Relaxed crystal structures

Hf5N4 (P-3m1), no spin, relaxed in r2SCAN:
{"group": "P-3m1", "cell": {"a": 3.205, "c": 13.005}, "sites": [["Hf", "1a", 0, 0, 0], ["Hf", "2d", "1/3", "2/3", 0.2026], ["Hf", "2d", "2/3", "1/3", 0.403], ["N", "2d", "2/3", "1/3", 0.1009], ["N", "2c", 0, 0, 0.2992]]}
